Relaxed structures: amorphous Al45Si28La27 oxide

A learned potential made each cell by melting and quenching, and DFT then relaxed it at 0 K.

A cell of the glass, with its volume free (Al18La10O64Si11), relaxed in r2SCAN+rVV10:
103
Lattice="11.269 0 0 0 11.269 0 0 0 11.269" pbc="T T T"
Si 2.736 4.694 0.042
O 2.872 3.073 0.173
O 10.209 11.022 0.211
O 3.663 10.965 0.339
O 8.381 4.522 0.605
O 5.295 1.566 0.729
Al 8.464 6.267 0.708
Si 6.257 8.053 0.943
O 7.939 2.003 1.122
O 6.743 6.488 1.191
Al 3.509 9.35 1.192
Al 11.017 7.541 1.35
O 7.576 8.971 1.343
O 2.861 5.395 1.499
O 0.062 9.221 1.621
O 4.986 8.626 1.688
Si 10.696 10.742 1.742
Si 6.562 1.506 1.803
La 2.707 1.429 1.85
O 9.492 6.834 1.998
O 0.557 0.533 2.234
O 6.794 0.008 2.3
O 0.529 6.213 2.318
Si 7.827 10.053 2.561
O 9.34 10.69 2.63
Si 2.123 6.107 2.745
O 2.908 10.111 2.73
O 2.5 7.665 2.859
O 6.197 2.549 2.988
Al 10.335 5.941 3.335
La 6.951 5.026 3.434
O 9.531 4.462 3.7
O 3.356 2.638 3.846
O 5.638 6.639 3.777
Si 2.661 8.945 3.872
O 7.6 9.405 3.988
O 2.214 5.308 4.103
O 4.806 0.552 4.217
Al 5.061 2.4 4.393
O 0.983 2.683 4.789
Al 2.357 3.76 4.848
O 10.507 6.91 4.772
O 1.41 9.437 4.795
O 3.83 8.591 4.911
O 5.502 4.022 4.99
Al 5.133 7.518 5.13
La 1.991 0.487 5.238
La 10.082 2.65 5.157
O 7.868 5.701 5.574
Al 7.55 9.563 5.692
Si 5.225 0.27 5.751
Al 9.569 5.966 5.916
O 6.547 8.174 6.084
O 5.349 1.852 6.215
O 6.67 10.99 6.21
O 0.019 0.609 6.363
O 3.083 3.991 6.445
O 10.494 4.578 6.397
Al 4.781 4.496 6.506
O 5.061 6.271 6.549
O 3.978 10.846 6.479
O 9.052 9.85 6.575
Al 6.866 6.561 6.708
La 0.108 8.525 6.68
O 9.52 7.119 7.259
O 8.952 2.809 7.455
O 2.367 1.058 7.667
Al 0.612 1.207 7.894
Al 10.305 3.854 8.007
La 6.982 1.933 8.052
O 5.265 3.9 8.117
O 0.519 2.943 8.17
Si 8.934 9.974 8.215
Al 3.477 10.878 8.187
O 7.317 6.039 8.283
O 2.132 9.693 8.38
O 1.178 7.115 8.508
O 7.629 9.139 8.648
La 2.961 3.093 8.699
O 10.307 9.276 8.709
O 4.693 9.606 8.728
Al 8.921 6.59 8.817
O 8.81 0.216 8.87
O 10.175 5.274 9.088
La 3.391 7.708 9.108
O 0.267 0.53 9.433
O 4.295 0.985 9.393
Al 6.211 9.433 9.57
Al 0.366 6.113 9.717
Al 9.967 0.815 10.117
O 7.121 3.09 10.123
La 6.203 5.247 10.091
O 3.897 5.301 10.319
La 0.712 9.564 10.274
O 1.404 4.918 10.427
O 8.469 6.924 10.428
O 9.654 2.486 10.48
O 6.258 10.906 10.523
O 5.874 8.017 10.59
Si 4.905 0.443 10.824
O 11.201 7.272 10.948
Si 8.342 3.045 11.213
O 2.697 8.492 11.156

A cell of the glass, with its volume free (Al17La11O64Si11), relaxed in r2SCAN+rVV10:
103
Lattice="11.047 0 0 0 11.047 0 0 0 11.047" pbc="T T T"
La 6.313 6.057 0.11
Si 3.441 4.449 0.176
O 0.963 10.795 0.152
Al 10.062 7.077 0.31
O 8.463 3.096 0.422
O 0.708 6.532 0.359
Al 2.334 7.141 0.465
O 6.479 8.142 0.482
O 6.731 0.341 0.702
O 3.646 5.982 0.802
O 0.042 2.306 0.884
O 9.932 8.725 0.897
O 3.826 10.428 0.901
Al 10.663 0.607 1.1
O 2.574 3.516 1.155
O 2.253 8.583 1.496
O 9.538 5.984 1.601
La 0.472 4.46 1.809
O 4.763 1.494 1.938
Si 8.457 2.582 1.937
O 9.146 1.122 2.128
Si 6.18 0.74 2.17
La 2.454 1.403 2.354
O 7.013 5.611 2.426
Al 3.654 9.364 2.362
O 6.973 2.242 2.607
O 0.279 0.167 2.715
O 9.095 3.827 2.798
Si 8.571 5.423 2.772
La 0.141 8.738 2.883
O 1.027 6.405 3.162
O 6.37 10.57 3.204
O 4.423 8.27 3.495
O 9.143 9.847 3.454
O 2.909 10.511 3.494
Al 9.838 0.459 3.72
O 4.51 4.063 3.667
O 1.544 3.199 3.815
Al 5.882 3.042 3.915
O 9.094 6.077 4.133
Al 7.549 9.639 4.098
La 5.518 6.389 4.283
Al 2.984 4.011 4.502
O 5.47 1.589 4.723
O 9.432 1.941 4.666
Si 1.544 6.565 4.682
O 7.089 3.97 4.77
O 2.923 5.739 4.912
O 1.592 8.164 5.03
O 7.128 8.202 4.98
O 10.673 10.987 5.347
Al 8.33 3.025 5.527
La 3.555 9.673 5.51
O 7.905 10.793 5.506
Al 9.762 5.618 5.647
O 0.414 5.989 5.717
Al 6.433 0.806 5.87
La 0.434 2.186 6.026
O 2.939 3.036 5.97
O 9.629 3.97 6.283
O 9.508 8.897 6.342
Si 9.402 10.498 6.257
O 5.771 6.513 6.616
Al 7.928 7.953 6.57
O 5.468 10.629 6.643
O 7.419 2.022 6.737
O 2.31 0.272 6.781
O 8.852 6.488 6.851
La 0.564 8.004 7.441
Si 3.138 3.463 7.506
O 3.046 8.322 7.521
O 9.407 0.3 7.626
O 4.278 4.552 7.674
O 1.557 3.845 7.857
Si 5.371 5.742 7.959
O 7.388 8.798 8.006
Al 6.165 10.003 8.1
Al 8.141 1.369 8.237
Si 2.38 0.786 8.3
O 3.419 2.111 8.407
O 0.322 6.026 8.606
O 0.833 1.196 8.657
La 8.928 5.065 8.694
O 6.611 5.18 8.824
Si 3.88 8.203 8.891
O 6.838 0.391 8.951
O 8.975 2.677 8.955
O 10.973 9.36 9.019
O 4.628 6.753 9.053
Si 1.035 4.714 9.18
O 4.961 9.364 9.153
O 2.956 10.953 9.521
Al 0.016 10.957 9.588
O 10.909 3.992 10.038
O 2.436 4.856 9.967
O 2.771 8.251 10.137
O 8.752 6.826 10.224
O 9.742 0.635 10.532
La 4.973 1.227 10.494
Al 9.888 2.532 10.488
La 7.994 9.375 10.636
O 4.817 3.758 10.789
Al 2.48 9.894 10.95

A cell of the glass, with its volume free (Al18La10O64Si11), relaxed in r2SCAN+rVV10:
103
Lattice="11.2052 0 0 0 11.2052 0 0 0 11.2052" pbc="T T T"
Si 1.552 10.687 0.071
O 6.501 2.523 0.256
O 10.664 6.731 0.342
Si 3.35 3.614 0.35
O 7.476 5.332 0.409
O 3.585 2.03 0.647
O 10.249 2.284 0.615
O 2.903 9.998 0.59
Al 10.597 8.566 0.834
O 5.466 8.926 0.852
Al 4.588 10.437 0.92
O 9.571 10.055 1.133
La 10.761 4.576 1.331
O 1.002 0.259 1.419
Al 4.189 6.154 1.558
O 3.723 4.45 1.684
O 7.63 0.904 1.763
Al 11.196 1.61 1.915
Si 6.751 2.298 1.874
Si 7.249 5.255 1.962
O 2.903 7.053 2.2
O 0.532 8.419 2.186
Al 8.869 11.023 2.349
O 7.447 3.691 2.387
O 5.827 6.034 2.511
O 4.343 10.869 2.621
O 0.821 2.898 2.754
O 8.453 6.013 2.785
O 5.588 2.041 2.92
Al 1.351 7.073 2.999
La 2.251 9.851 3.044
O 9.878 1.139 3.088
O 0.443 5.609 3.205
La 3.322 2.277 3.311
O 8.31 10.049 3.653
O 9.775 7.946 4.024
Al 5.675 6.732 4.201
Si 8.669 6.803 4.191
O 4.51 7.951 4.424
La 6.016 11.116 4.376
O 1.919 0.611 4.467
Si 9.282 1.87 4.517
O 9.201 3.494 4.483
O 1.887 7.861 4.53
O 10.904 10.195 4.505
O 7.239 7.557 4.594
Si 9.504 9.439 4.569
O 7.914 1.209 4.939
La 0.547 4.118 5.018
O 2.642 3.471 5.211
Al 0.403 0.322 5.322
O 5.484 5.351 5.254
O 9.107 5.928 5.428
Si 3.234 8.177 5.422
O 4.372 1.167 5.483
O 10.578 1.676 5.496
O 3.265 9.796 5.637
Al 2.907 0.264 6.045
Al 8.751 4.344 6.005
O 8.871 9.433 6.08
Al 7.239 8.45 6.428
O 6.21 9.85 6.384
Si 6.099 5.525 6.746
O 1.175 0.022 6.824
O 3.26 7.333 6.769
O 7.254 4.36 6.916
O 10.136 4.002 6.981
La 4.062 3.114 7.1
O 6.583 6.992 7.051
O 3.125 1.022 7.752
Al 8.86 10.202 7.752
O 5.081 5.157 7.967
O 8.028 8.66 8.138
Al 1.413 0.863 8.342
O 2.37 4.458 8.253
O 10.445 10.377 8.426
La 5.411 10.86 8.386
O 7.788 0.064 8.595
Al 10.166 3.402 8.576
O 0.492 2.383 8.689
La 3.165 6.635 8.805
O 5.529 2.028 8.875
O 0.483 7.442 8.943
O 8.852 6.256 9.166
O 8.704 2.923 9.339
Al 11.011 9.023 9.325
Al 1.318 3.807 9.429
O 4.621 8.655 9.436
Si 8.239 7.732 9.453
La 6.811 4.344 9.638
O 10.967 4.656 9.634
Al 10.538 6.379 9.791
O 1.672 0.319 9.943
O 9.491 8.5 10.193
O 4.407 3.796 10.347
O 6.888 7.624 10.28
La 8.577 1.002 10.551
Al 4.998 1.938 10.593
Si 5.374 8.029 10.732
O 5.25 0.182 10.802
O 0.535 9.451 10.876
O 1.825 3.977 11.096
O 4.589 6.614 11.092

A cell of the glass, with its volume free (Al17La11O62Si10), relaxed in r2SCAN+rVV10:
100
Lattice="10.9827 0 0 0 10.9827 0 0 0 10.9827" pbc="T T T"
O 4.983 3.99 0.132
O 7.826 8.267 0.127
Al 10.312 1.198 0.246
O 0.708 5.012 0.326
Si 1.455 6.479 0.379
O 5.694 10.37 0.551
Al 2.141 1.488 0.697
Al 3.984 5.288 0.825
O 3.829 8.522 1.121
La 1.489 9.509 1.148
La 9.427 6.329 1.271
O 9.141 2.065 1.377
O 7.686 4.375 1.357
O 6.539 1.974 1.563
O 0.917 2.324 1.635
Al 1.192 4.019 1.7
O 10.63 0.09 1.782
O 3.112 0.543 1.783
Al 7.223 8.76 1.756
Si 7.855 2.84 1.919
O 2.877 4.368 1.905
O 1.509 6.949 1.948
O 4.984 6.086 1.959
O 8.031 10.274 2.128
O 10.116 8.574 2.304
O 7.715 7.246 2.513
Al 4.596 7.681 2.528
Si 9.577 10.086 2.545
La 5.2 0.325 2.801
O 5.784 8.921 2.78
O 10.943 4.403 2.879
O 8.109 3.046 3.547
O 1.613 9.135 3.522
Al 1.889 7.374 3.644
La 10.832 1.731 3.778
O 3.579 7.148 3.869
La 3.976 4.695 4.012
O 9.386 6.05 4.101
Al 7.697 6.617 4.112
O 9.814 10.549 4.097
O 6.592 5.281 4.216
Si 10.701 5.135 4.306
O 5.579 2.942 4.468
Si 6.979 3.739 4.515
O 2.21 2.823 4.597
O 0.906 6.22 4.57
O 4.043 10.261 4.682
Al 2.363 9.85 4.977
La 10.228 8.433 5.128
O 1.574 0.428 5.448
O 10.451 3.919 5.352
O 7.883 7.76 5.385
O 6.488 0.561 5.793
Si 2.369 1.846 5.867
O 1.719 8.512 5.933
O 9.165 1.536 5.964
O 7.591 3.733 6.032
Al 4.892 10.653 6.175
O 3.889 1.384 6.346
O 4.064 4.823 6.307
Al 9.233 3.242 6.431
Si 7.969 0.567 6.586
Al 7.473 8.617 6.812
O 5.853 9.188 6.79
O 8.58 10.03 6.785
La 5.604 2.781 7.15
O 10.45 7.62 7.235
O 1.644 2.371 7.263
Al 1.214 7.776 7.446
O 3.727 10.002 7.466
Si 3.545 5.623 7.616
O 1.943 6.102 7.717
O 4.373 6.962 7.833
O 7.509 1.274 7.972
O 9.617 3.829 8.004
Al 4.675 8.628 7.972
O 7.708 7.984 8.41
La 2.117 0.205 8.572
O 1.093 9.142 8.586
O 3.656 4.361 8.693
La 1.065 4 8.862
O 5.052 1.872 9.188
La 9.812 8.882 9.255
Si 9.118 3.807 9.578
O 5.289 8.652 9.684
O 7.548 3.361 9.823
Al 6.804 7.598 9.842
Al 4.113 3.124 9.886
O 10.258 2.734 10.123
O 9.302 0.034 10.243
O 9.285 5.297 10.154
O 6.339 6.022 10.173
La 7.141 0.896 10.316
O 3.245 10.201 10.313
O 2.54 2.595 10.362
O 0.978 0.518 10.716
O 2.912 6.208 10.739
O 0.408 7.559 10.747
Al 6.674 4.538 10.888
Si 4.502 9.458 10.936

A cell of the glass, with its volume free (Al16La10O61Si11), relaxed in r2SCAN+rVV10:
98
Lattice="10.8166 0 0 0 10.8166 0 0 0 10.8166" pbc="T T T"
O 6.277 0.773 0.239
Al 8.589 3.816 0.236
O 6.857 4.074 0.27
O 8.767 7.219 0.439
O 2.742 1.001 0.503
O 1.614 4.407 0.478
O 4.276 4.669 0.545
La 5.087 2.478 1.107
Al 4.192 6.398 1.248
O 3.666 9.16 1.348
O 0.198 6.366 1.461
O 9.153 0.522 1.643
O 6.947 8.323 1.643
O 9.36 3.507 1.789
Si 1.349 5.269 1.816
Si 2.178 1.276 2.018
O 0.658 1.813 1.984
O 2.735 5.887 2.417
O 3.187 2.292 2.742
Si 10.567 2.96 2.684
La 8.64 6.804 2.669
O 4.795 7.11 2.808
O 9.498 8.958 2.896
Si 3.257 9.495 2.851
O 2.172 10.716 2.91
O 0.808 4.216 2.968
Al 5.925 8.5 2.997
Si 8.904 10.485 2.993
O 4.788 9.931 3.514
O 7.338 10.566 3.453
O 5.884 2.199 3.6
O 7.245 4.59 3.588
O 2.493 8.307 3.643
Al 3.39 6.756 3.956
Al 5.942 0.495 4.132
O 10.219 2.572 4.219
O 9.803 0.111 4.324
Si 6.079 3.709 4.291
O 6.989 7.946 4.297
O 4.633 4.46 4.402
O 10.311 6.32 4.462
La 0.214 8.87 4.72
La 2.387 3.263 4.89
O 2.387 5.739 5.09
La 8.953 4.293 5.331
O 4.229 7.452 5.523
Al 10.274 1.24 5.638
Al 0.731 5.871 5.623
Si 7.513 7.95 5.804
O 5.746 0.513 5.873
O 6.583 3.582 5.869
O 9.084 8.184 6.005
O 2.217 9.634 6
O 1.229 1.542 6.108
O 0.458 4.278 6.244
O 7.104 6.499 6.449
La 4.808 5.452 6.598
Al 3.405 8.55 6.594
O 9.193 2.155 6.722
O 6.989 9.176 6.748
O 10.607 10.454 6.778
O 3.782 3.204 6.879
O 0.556 7.126 6.877
Al 1.522 0.045 7.019
Si 5.874 10.289 7.085
O 4.546 9.513 7.531
O 8.806 4.674 7.632
La 7.16 2.658 7.99
O 2.753 7.653 8.046
Al 7.726 5.965 8.055
La 9.445 9.039 8.194
Si 1.29 6.946 8.314
O 6.486 0.294 8.38
Si 3.725 3.155 8.49
La 10.708 3.47 8.466
O 6.359 4.991 8.545
O 2.19 10.684 8.656
O 1.447 5.429 8.823
O 3.899 4.772 8.908
O 2.272 2.649 9.041
O 7.9 7.41 8.966
O 4.962 2.498 9.279
O 0.255 7.592 9.445
Al 1.82 1.116 9.824
La 3.723 8.956 9.948
O 8.459 10.462 9.919
O 0.118 1.115 9.987
O 8.697 2.397 10
O 6.163 9.137 10.002
Si 6.822 10.599 9.958
O 9.677 4.911 10.185
Al 5.629 5.008 10.17
Al 2.7 5.2 10.173
Al 10.234 6.5 10.68
O 3.023 6.857 10.728
Al 7.114 7.752 10.748
Al 9.394 0.933 10.778
O 5.668 6.669 10.811

A cell of the glass, with its volume free (Al18La10O64Si11), relaxed in r2SCAN+rVV10:
103
Lattice="11.2662 0 0 0 11.2662 0 0 0 11.2662" pbc="T T T"
O 8.978 1.21 0.024
O 4.617 3.616 0.257
Al 5.173 8.787 0.34
Si 1.646 2.78 0.478
Al 3.596 4.959 0.497
O 0.021 2.761 0.593
Al 6.113 2.817 0.552
O 5.329 1.219 0.67
O 1.932 4.374 0.675
O 0.007 0.078 1.002
Al 10.238 1.478 1.22
O 10.44 6.153 1.214
O 2.58 1.78 1.317
O 8.182 9.505 1.348
O 5.792 7.577 1.542
O 4.806 9.968 1.61
La 2.312 10.667 1.842
O 3.637 5.92 1.946
O 7.117 2.857 2.014
O 0.683 8.992 1.959
Al 5.347 0.263 2.152
La 1.453 6.925 2.202
Si 9.723 6.322 2.642
Al 5.096 6.437 2.686
La 10.154 9.895 2.749
O 9.502 1.236 2.779
O 8.851 7.632 3.041
O 6.834 0.152 3.083
Al 7.835 1.575 3.112
O 8.911 4.965 3.098
Al 7.384 4.157 3.194
O 4.072 0.671 3.302
O 6.06 5.198 3.418
La 6.902 8.87 3.386
O 2.795 8.932 3.526
O 11.017 6.35 3.69
O 4.87 7.436 4.17
O 7.657 2.836 4.421
Si 3.671 1.601 4.57
O 2.022 1.662 4.638
O 4.348 3.041 4.625
Si 3.765 8.516 4.707
O 10.825 10.11 5.037
La 10.052 5.07 5.41
O 4.686 9.644 5.474
O 0.643 3.667 5.698
O 7.69 8.702 5.837
La 5.372 4.514 5.949
O 2.807 7.924 5.912
O 8.528 0.639 5.996
O 3.955 0.802 5.971
Si 1.265 2.196 5.982
O 7.703 5.932 5.975
Al 10.169 0.064 6.112
Al 7.874 2.244 6.103
O 2.482 5.46 6.434
O 9.941 7.296 6.433
O 0.175 1.166 6.519
Si 8.286 7.342 6.497
Si 4.391 10.712 6.699
O 8.896 3.469 6.763
O 6.341 2.502 6.901
La 0.448 8.832 6.932
Si 3.075 6.799 7.087
O 2.217 2.664 7.27
Al 1.377 4.389 7.332
O 4.618 6.631 7.537
O 5.725 11.125 7.529
O 10.111 10.385 7.64
O 10.994 4.833 7.829
O 3.353 10.143 7.784
La 7.77 10.056 7.98
O 7.989 7.556 8.149
O 4.549 4.097 8.21
Al 5.872 1.514 8.273
Al 9.508 4.013 8.265
O 2.181 7.351 8.33
Al 3.149 3.106 8.803
O 7.447 1.062 9.046
O 1.98 4.517 9.006
Al 4.946 5.588 8.993
O 1.162 9.721 9.19
O 4.434 1.766 9.26
O 9.62 2.619 9.302
O 9.012 5.347 9.322
Si 7.941 6.55 9.487
Al 2.888 9.997 9.48
O 6.489 5.942 9.578
La 10.913 11.216 9.83
Al 2.707 7.243 10.024
Si 8.298 2.027 10.074
O 9.022 9.866 10.067
O 2.243 2.344 10.254
O 3.887 5.982 10.344
La 0.053 5.25 10.449
O 3.715 8.648 10.442
O 7.236 3.125 10.543
O 6.501 9.249 10.534
O 8.38 7.45 10.766
O 3.036 11.12 10.792
Al 3.772 1.454 10.96
O 1.398 6.953 11.073
Si 8.042 9.045 11.08
